Relaxed structures: Fd-3m LuRh2(100) on P-6m2 MoP(10-10)

2 cells of LuRh2(100) on 5 of MoP(10-10), with [010] along [1-21-6]; the film is strained by −2.3% and −3.8% in the plane and +3.6% along its normal. The learned potential PET-MAD placed the film on the substrate, for up to three pairs of terminations. DFT then relaxed up to 6 Å on each side of the interface, with the rest of the substrate held and the rest of the film rigid, and the same atoms of each slab alone.

The interface (14 Lu, 25 Mo, 25 P and 28 Rh atoms), relaxed in r2SCAN+rVV10:
92
Lattice="-6.3599 3.2292 0 -3.18 -6.4584 0 0 0 40.32" pbc="T T F"
Mo -6.361 -3.231 7.268
Mo -3.181 -3.231 7.268
Mo -6.361 -0.002 7.268
Mo -3.181 -0.002 7.268
Mo -0.001 -0.002 7.268
P -4.771 -4.847 7.972
P -7.951 -1.618 7.972
P -4.771 -1.618 7.972
P -1.591 -1.618 7.972
P -4.771 1.611 7.972
Mo -3.181 -4.845 9.876
Mo -6.361 -1.616 9.876
Mo -3.181 -1.616 9.876
Mo -6.361 1.614 9.876
Mo -3.181 1.614 9.876
P -7.953 -3.229 10.801
P -4.773 -3.229 10.801
P -1.593 -3.229 10.801
P -4.773 0 10.801
P -1.593 0.001 10.801
Mo -6.36 -3.229 12.668
Mo -3.18 -3.229 12.668
Mo -6.36 0 12.668
Mo -3.18 0 12.668
Mo 0 0 12.668
P -4.77 -4.844 13.6
P -7.95 -1.615 13.6
P -4.77 -1.615 13.6
P -1.59 -1.615 13.6
P -4.77 1.615 13.6
Mo -3.181 -4.841 15.46
Mo -6.359 -1.616 15.46
Mo -3.183 -1.61 15.456
Mo -6.359 1.616 15.46
Mo -3.178 1.61 15.456
P -7.937 -3.233 16.381
P -4.774 -3.229 16.4
P -1.6 -3.224 16.375
P -4.764 0 16.384
P -1.595 0 16.383
Mo -6.346 -3.252 18.243
Mo -3.193 -3.21 18.23
Mo -6.36 0.02 18.217
Mo -3.179 0.002 18.197
Mo -6.361 3.21 18.218
P -7.95 -1.611 19.077
P -1.562 -1.637 19.216
P -4.811 1.636 19.213
P -4.739 -4.896 19.282
P -4.784 -1.558 19.283
Rh -1.837 -3.547 20.886
Rh -7.705 -2.869 20.907
Rh -3.031 -1.239 20.892
Rh -3.31 1.297 20.855
Lu -4.768 -3.198 21.612
Lu -6.367 1.647 21.623
Rh -2.838 -5.106 22.805
Rh -6.713 -1.288 22.802
Rh -4.452 -0.195 22.802
Rh -1.926 0.273 22.81
Lu -7.134 -3.999 23.691
Lu -2.401 -2.408 23.69
Rh -4.433 -4.456 24.709
Rh -5.091 -1.99 24.658
Rh -0.323 -0.387 24.672
Rh -6.029 0.393 24.72
Lu -7.955 -1.589 25.586
Lu -3.186 0.025 25.577
Rh -5.97 -3.599 26.586
Rh -3.584 -2.792 26.588
Rh -1.2 -1.984 26.586
Rh -5.174 2.052 26.588
Lu -3.983 -5.617 27.55
Lu -5.573 -0.774 27.55
Rh -1.98 -3.601 28.512
Rh -7.573 -2.793 28.513
Rh -2.803 -1.178 28.513
Rh -3.57 1.243 28.512
Lu -4.783 -3.198 29.409
Lu -6.373 1.646 29.409
Rh -2.822 -5.19 30.438
Rh -4.412 -0.346 30.438
Rh -6.758 -1.208 30.461
Rh -1.988 0.407 30.461
Lu -7.169 -4.007 31.211
Lu -2.399 -2.393 31.211
Rh -4.436 -4.369 32.321
Rh -5.111 -2.037 32.309
Rh -0.341 -0.422 32.309
Rh -6.026 0.475 32.321
Lu -7.969 -1.587 33.094
Lu -3.199 0.028 33.094

The strained slab of Fd-3m LuRh2(100) alone (14 Lu and 28 Rh atoms), relaxed in r2SCAN+rVV10:
42
Lattice="-6.3599 3.2292 0 -3.18 -6.4584 0 0 0 25.6" pbc="T T F"
Rh -2.009 -3.574 6.766
Rh -7.539 -2.801 6.771
Rh -2.768 -1.187 6.77
Rh -3.599 1.27 6.766
Lu -4.774 -3.189 7.446
Lu -6.363 1.654 7.447
Rh -2.797 -5.22 8.587
Rh -6.756 -1.156 8.593
Rh -4.386 -0.377 8.587
Rh -1.987 0.459 8.593
Lu -7.16 -3.995 9.419
Lu -2.39 -2.381 9.419
Rh -4.385 -4.363 10.432
Rh -5.164 -2 10.435
Rh -0.395 -0.385 10.435
Rh -5.976 0.481 10.431
Lu -7.955 -1.572 11.349
Lu -3.185 0.043 11.349
Rh -5.969 -3.587 12.355
Rh -3.584 -2.779 12.358
Rh -1.199 -1.972 12.355
Rh -5.174 2.064 12.358
Lu -3.982 -5.605 13.319
Lu -5.572 -0.761 13.319
Rh -1.979 -3.588 14.281
Rh -7.572 -2.781 14.282
Rh -2.802 -1.166 14.282
Rh -3.569 1.256 14.281
Lu -4.783 -3.185 15.178
Lu -6.373 1.659 15.178
Rh -2.821 -5.178 16.207
Rh -6.757 -1.195 16.23
Rh -4.411 -0.334 16.207
Rh -1.987 0.419 16.23
Lu -7.168 -3.995 16.98
Lu -2.398 -2.38 16.98
Rh -4.435 -4.357 18.09
Rh -5.11 -2.024 18.078
Rh -0.34 -0.41 18.078
Rh -6.025 0.487 18.09
Lu -7.969 -1.574 18.863
Lu -3.199 0.04 18.863

The interface (14 Lu, 25 Mo, 25 P and 28 Rh atoms), relaxed in r2SCAN+rVV10:
92
Lattice="-6.3599 3.2292 0 -3.18 -6.4584 0 0 0 40.32" pbc="T T F"
Mo -6.361 -3.231 7.072
Mo -3.181 -3.231 7.072
Mo -6.361 -0.002 7.072
Mo -3.181 -0.002 7.072
Mo -0.001 -0.002 7.072
P -4.771 -4.847 7.776
P -7.951 -1.618 7.776
P -4.771 -1.618 7.776
P -1.591 -1.618 7.776
P -4.771 1.611 7.776
Mo -3.181 -4.845 9.68
Mo -6.361 -1.616 9.68
Mo -3.181 -1.616 9.68
Mo -6.361 1.614 9.68
Mo -3.181 1.614 9.68
P -7.953 -3.229 10.605
P -4.773 -3.229 10.605
P -1.593 -3.229 10.605
P -4.773 0 10.605
P -1.593 0.001 10.605
Mo -6.36 -3.229 12.472
Mo -3.18 -3.229 12.472
Mo -6.36 0 12.472
Mo -3.18 0 12.472
Mo 0 0 12.472
P -4.77 -4.844 13.404
P -7.95 -1.615 13.404
P -4.77 -1.615 13.404
P -1.59 -1.615 13.404
P -4.77 1.615 13.404
Mo -3.183 -4.845 15.261
Mo -6.358 -1.616 15.262
Mo -3.187 -1.627 15.261
Mo -6.362 1.612 15.261
Mo -3.187 1.61 15.252
P -7.942 -3.232 16.194
P -4.794 -3.234 16.197
P -7.945 -0.007 16.168
P -4.764 -0.005 16.2
P -1.613 -0.006 16.181
Mo -6.37 -3.268 18.041
Mo -3.165 -3.253 17.988
Mo -6.387 -0.028 18.027
Mo -3.186 0.044 18.025
Mo -0.023 -0.003 18.014
P -1.615 -1.621 18.938
P -7.959 -1.675 19.016
P -4.725 -4.849 19.059
P -4.727 -1.619 19.063
P -4.892 1.634 19.111
Rh -6.387 -4.773 20.584
Rh -1.822 -3.23 20.563
Lu -6.22 -1.986 21.242
Lu -1.322 -0.304 21.271
Rh -3.41 -2.345 22.331
Rh -5.021 2.471 22.326
Rh -2.739 -4.79 22.43
Rh -4.296 0.059 22.377
Lu -5.465 -4.413 23.328
Lu -7.025 0.431 23.299
Rh -7.485 -2.409 24.214
Rh -5.095 -1.634 24.219
Rh -2.714 -0.773 24.211
Rh -0.316 -0.038 24.258
Lu -3.092 -3.611 25.169
Lu -4.687 1.216 25.18
Rh -5.912 -3.248 26.118
Rh -1.158 -1.64 26.125
Rh -6.7 -0.817 26.13
Rh -1.927 0.8 26.137
Lu -8.686 -2.824 27.069
Lu -3.916 -1.21 27.069
Rh -4.312 -4.035 28.031
Rh -1.927 -3.228 28.029
Rh -5.902 0.808 28.031
Rh -3.517 1.616 28.029
Lu -6.291 -2.047 28.997
Lu -1.521 -0.433 28.997
Rh -2.712 -4.853 29.952
Rh -3.518 -2.43 29.97
Rh -4.302 -0.009 29.952
Rh -5.108 2.414 29.97
Lu -5.482 -4.497 30.813
Lu -7.072 0.347 30.813
Rh -7.453 -2.447 31.835
Rh -5.129 -1.636 31.84
Rh -2.683 -0.833 31.835
Rh -0.359 -0.021 31.84
Lu -3.086 -3.709 32.754
Lu -4.676 1.135 32.754
Rh -5.697 -3.825 33.333
Rh -7.287 1.019 33.333

The strained slab of Fd-3m LuRh2(100) alone (14 Lu and 28 Rh atoms), relaxed in r2SCAN+rVV10:
42
Lattice="-6.3599 3.2292 0 -3.18 -6.4584 0 0 0 25.6" pbc="T T F"
Rh -6.192 -4.714 6.557
Rh -7.782 0.13 6.557
Lu -6.223 -2.029 7.128
Lu -1.453 -0.414 7.128
Rh -2.753 -4.853 8.057
Rh -3.484 -2.476 8.077
Rh -4.343 -0.009 8.057
Rh -5.074 2.368 8.077
Lu -5.461 -4.461 9.026
Lu -7.051 0.383 9.025
Rh -7.52 -2.445 9.928
Rh -5.146 -1.666 9.912
Rh -2.75 -0.83 9.928
Rh -0.376 -0.052 9.912
Lu -3.121 -3.654 10.89
Lu -4.711 1.19 10.89
Rh -5.933 -3.273 11.838
Rh -1.163 -1.658 11.838
Rh -6.721 -0.842 11.851
Rh -1.951 0.773 11.85
Lu -8.715 -2.853 12.785
Lu -3.945 -1.239 12.785
Rh -4.34 -4.064 13.748
Rh -1.956 -3.257 13.746
Rh -5.93 0.779 13.748
Rh -3.546 1.587 13.746
Lu -6.319 -2.076 14.714
Lu -1.549 -0.462 14.714
Rh -2.74 -4.882 15.669
Rh -3.547 -2.459 15.687
Rh -4.33 -0.038 15.669
Rh -5.137 2.385 15.687
Lu -5.51 -4.526 16.53
Lu -7.1 0.318 16.53
Rh -7.481 -2.476 17.552
Rh -5.157 -1.665 17.557
Rh -2.711 -0.862 17.552
Rh -0.387 -0.05 17.557
Lu -3.114 -3.738 18.471
Lu -4.704 1.106 18.471
Rh -5.726 -3.854 19.049
Rh -7.316 0.99 19.049

The interface (14 Lu, 25 Mo, 25 P and 28 Rh atoms), relaxed in r2SCAN+rVV10:
92
Lattice="-6.3599 3.2292 0 -3.18 -6.4584 0 0 0 40.32" pbc="T T F"
Mo -6.361 -3.231 7.339
Mo -3.181 -3.231 7.339
Mo -6.361 -0.002 7.339
Mo -3.181 -0.002 7.339
Mo -0.001 -0.002 7.339
P -4.771 -4.847 8.043
P -7.951 -1.618 8.043
P -4.771 -1.618 8.043
P -1.591 -1.618 8.043
P -4.771 1.611 8.043
Mo -3.181 -4.845 9.947
Mo -6.361 -1.616 9.947
Mo -3.181 -1.616 9.947
Mo -6.361 1.614 9.947
Mo -3.181 1.614 9.947
P -7.953 -3.229 10.872
P -4.773 -3.229 10.872
P -1.593 -3.229 10.872
P -4.773 0 10.872
P -1.593 0.001 10.872
Mo -6.36 -3.229 12.739
Mo -3.18 -3.229 12.739
Mo -6.36 0 12.739
Mo -3.18 0 12.739
Mo 0 0 12.739
P -4.77 -4.844 13.671
P -7.95 -1.615 13.671
P -4.77 -1.615 13.671
P -1.59 -1.615 13.671
P -4.77 1.615 13.671
Mo -3.178 -4.848 15.52
Mo -6.357 -1.61 15.539
Mo -3.175 -1.607 15.531
Mo -6.362 1.61 15.533
Mo -3.178 1.605 15.522
P -7.966 -3.246 16.445
P -4.754 -3.226 16.436
P -1.589 -3.224 16.462
P -4.76 0.01 16.464
P -1.583 -0.002 16.476
Mo -6.359 -3.232 18.247
Mo -3.188 -3.227 18.303
Mo -6.316 -0.009 18.31
Mo -3.184 0.027 18.309
Mo -6.361 3.213 18.303
P -7.995 -1.606 19.147
P -4.797 -4.786 19.325
P -1.537 -1.703 19.308
P -4.709 -1.617 19.309
P -4.752 1.671 19.548
Rh -3.05 -4.905 20.948
Lu -6.554 -2.504 21.089
Rh -4.801 -0.21 21.103
Lu -2.08 -0.159 21.224
Rh -5.347 2.284 21.788
Rh -3.826 -2.634 21.858
Lu -7.447 0.334 22.296
Lu -5.902 -4.364 23.157
Rh -8.024 -2.122 23.53
Rh -5.568 -1.461 23.546
Rh -3.263 -0.579 23.639
Rh -0.74 0.085 23.567
Lu -3.425 -3.367 24.56
Lu -5.308 1.343 24.555
Rh -6.408 -3.044 25.493
Rh -1.6 -1.43 25.485
Rh -7.131 -0.619 25.512
Rh -2.343 0.99 25.576
Lu -9.151 -2.612 26.45
Lu -4.381 -0.998 26.45
Rh -4.777 -3.823 27.412
Rh -2.392 -3.016 27.41
Rh -6.367 1.02 27.412
Rh -3.982 1.828 27.41
Lu -6.766 -1.808 28.401
Lu -1.996 -0.194 28.401
Rh -3.189 -4.622 29.324
Rh -3.978 -2.228 29.331
Rh -4.779 0.222 29.324
Rh -5.568 2.615 29.331
Lu -5.974 -4.23 30.347
Lu -7.564 0.614 30.347
Rh -7.967 -2.216 31.204
Rh -5.571 -1.396 31.195
Rh -3.198 -0.602 31.204
Rh -0.801 0.219 31.195
Lu -3.591 -3.422 32.342
Lu -5.181 1.421 32.342
Rh -6.355 -3.03 33.028
Rh -1.585 -1.415 33.028
Rh -7.171 -0.583 33.029
Rh -2.401 1.032 33.029

The strained slab of Fd-3m LuRh2(100) alone (14 Lu and 28 Rh atoms), relaxed in r2SCAN+rVV10:
42
Lattice="-6.3599 3.2292 0 -3.18 -6.4584 0 0 0 25.6" pbc="T T F"
Lu -6.73 -1.847 6.754
Lu -1.957 -0.233 6.755
Rh -3.311 -4.666 7.532
Rh -3.787 -2.259 7.535
Rh -4.902 0.177 7.532
Rh -5.377 2.584 7.535
Lu -5.934 -4.269 8.64
Lu -7.524 0.574 8.642
Rh -7.957 -2.16 9.405
Rh -5.502 -1.533 9.404
Rh -3.187 -0.545 9.405
Rh -0.732 0.082 9.405
Lu -3.55 -3.461 10.431
Lu -5.14 1.383 10.431
Rh -6.379 -3.07 11.339
Rh -1.61 -1.455 11.339
Rh -7.08 -0.623 11.34
Rh -2.31 0.992 11.339
Lu -9.117 -2.654 12.281
Lu -4.347 -1.039 12.281
Rh -4.742 -3.865 13.244
Rh -2.358 -3.057 13.242
Rh -6.332 0.979 13.244
Rh -3.948 1.786 13.242
Lu -6.731 -1.85 14.233
Lu -1.961 -0.235 14.233
Rh -3.154 -4.664 15.155
Rh -3.944 -2.27 15.163
Rh -4.744 0.18 15.155
Rh -5.534 2.574 15.163
Lu -5.94 -4.271 16.179
Lu -7.53 0.572 16.179
Rh -7.933 -2.258 17.035
Rh -5.537 -1.438 17.027
Rh -3.163 -0.643 17.035
Rh -0.767 0.177 17.027
Lu -3.556 -3.464 18.174
Lu -5.146 1.38 18.174
Rh -6.321 -3.071 18.86
Rh -1.551 -1.457 18.86
Rh -7.137 -0.624 18.861
Rh -2.367 0.99 18.861
